Relaxed surfaces of AlNiO2 (R-3m)

Miller indices refer to the conventional cell with roughly a = 2.8 Å, c = 16.7 Å. A slab's termination, or an adsorbate's site, needn't be the most stable one. Unless it was free, the lattice is the bulk crystal's, which may come from another functional.

A (01-12) slab (7 Al, 7 Ni and 14 O atoms), relaxed in LDA:
28
Lattice="2.7678 0 0 0 5.7951 0 0 0 28.8061" pbc="T T F"
O 0 0.513 7.007
Al 1.384 5.325 7.552
Ni 0 2.195 7.701
O 0 4.036 7.905
O 1.384 5.624 9.351
Ni 1.384 1.58 9.83
Al 0 4.463 9.785
O 1.384 3.328 10.287
O 0 4.962 11.597
Ni 0 0.917 12.095
Al 1.384 3.821 12.103
O 0 2.664 12.595
O 1.384 4.302 13.905
Ni 1.384 0.254 14.403
Al 0 3.151 14.403
O 1.384 2 14.901
O 0 3.638 16.211
Al 1.384 2.481 16.704
Ni 0 5.386 16.711
O 0 1.34 17.209
O 1.384 2.974 18.519
Al 0 1.84 19.021
Ni 1.384 4.722 18.976
O 1.384 0.678 19.455
O 0 2.267 20.901
Ni 0 4.107 21.105
Al 1.384 0.977 21.254
O 0 5.79 21.799

A (01-15) slab (14 Al, 14 Ni and 28 O atoms), relaxed in LDA:
56
Lattice="2.7678 0 0 0 13.7098 0 0 0 27.615" pbc="T T F"
Ni 0 6.445 7.599
O 1.384 4.056 7.798
O 0 10.701 7.87
O 1.384 1.64 7.962
Al 0 2.833 8.031
O 0 8.266 7.974
Al 1.384 9.599 8.065
Ni 1.384 5.315 9.08
Ni 0 12.057 9.08
Al 1.384 1.255 9.765
O 0 2.53 9.871
Al 0 8.094 9.94
O 1.384 9.327 9.873
O 0 13.689 9.923
O 1.384 6.857 10.062
Ni 0 3.978 10.938
Ni 1.384 10.833 10.91
O 1.384 1.114 11.712
O 0 7.989 11.811
Al 0 13.594 11.807
Al 1.384 6.744 11.913
O 1.384 12.322 11.934
O 0 5.486 11.966
Ni 1.384 2.589 12.78
Ni 0 9.466 12.863
O 0 13.434 13.695
Al 0 5.328 13.807
O 1.384 6.59 13.759
Al 1.384 12.183 13.807
O 1.384 4.066 13.856
O 0 10.932 13.92
Ni 0 1.19 14.752
Ni 1.384 8.067 14.835
O 0 5.17 15.649
Al 1.384 3.912 15.702
O 1.384 12.044 15.681
O 0 2.668 15.804
Al 0 10.772 15.808
O 1.384 9.542 15.903
Ni 0 6.678 16.677
Ni 1.384 13.533 16.705
O 1.384 3.8 17.553
O 1.384 1.329 17.742
Al 0 2.562 17.675
O 0 8.127 17.744
O 0 10.677 17.692
Al 1.384 9.401 17.85
Ni 1.384 5.342 18.535
Ni 0 12.309 18.535
Al 1.384 1.057 19.55
O 0 2.39 19.641
Al 0 7.823 19.584
O 1.384 9.016 19.652
O 0 13.665 19.745
O 1.384 6.6 19.817
Ni 0 4.211 20.016

A (11-20) slab (8 Al, 8 Ni and 16 O atoms), relaxed in LDA:
32
Lattice="4.794 0 0 1.598 5.5705 0 0 0 23.6673" pbc="T T F"
O 3.351 0.98 6.969
O 3.041 4.591 6.969
Al 0 0 7.165
Ni 3.196 2.785 7.289
Al 2.397 0 8.26
O 0.841 0.987 8.402
O 5.551 4.584 8.402
Ni 0.799 2.785 8.508
O 3.203 0.962 9.738
O 3.189 4.609 9.738
Al 0 0 9.8
Ni 3.196 2.785 9.757
Al 2.397 0 11.114
O 0.8 0.97 11.161
Ni 0.799 2.785 11.178
O 5.592 4.6 11.161
O 3.197 0.97 12.507
Ni 3.196 2.785 12.489
O 3.195 4.6 12.507
Al 0 0 12.553
Al 2.397 0 13.867
O 0.806 0.962 13.929
Ni 0.799 2.785 13.911
O 5.586 4.609 13.929
Ni 3.196 2.785 15.16
O 3.238 0.987 15.266
O 3.154 4.584 15.266
Al 0 0 15.407
Ni 0.799 2.785 16.379
Al 2.397 0 16.503
O 0.954 0.98 16.698
O 5.438 4.591 16.698
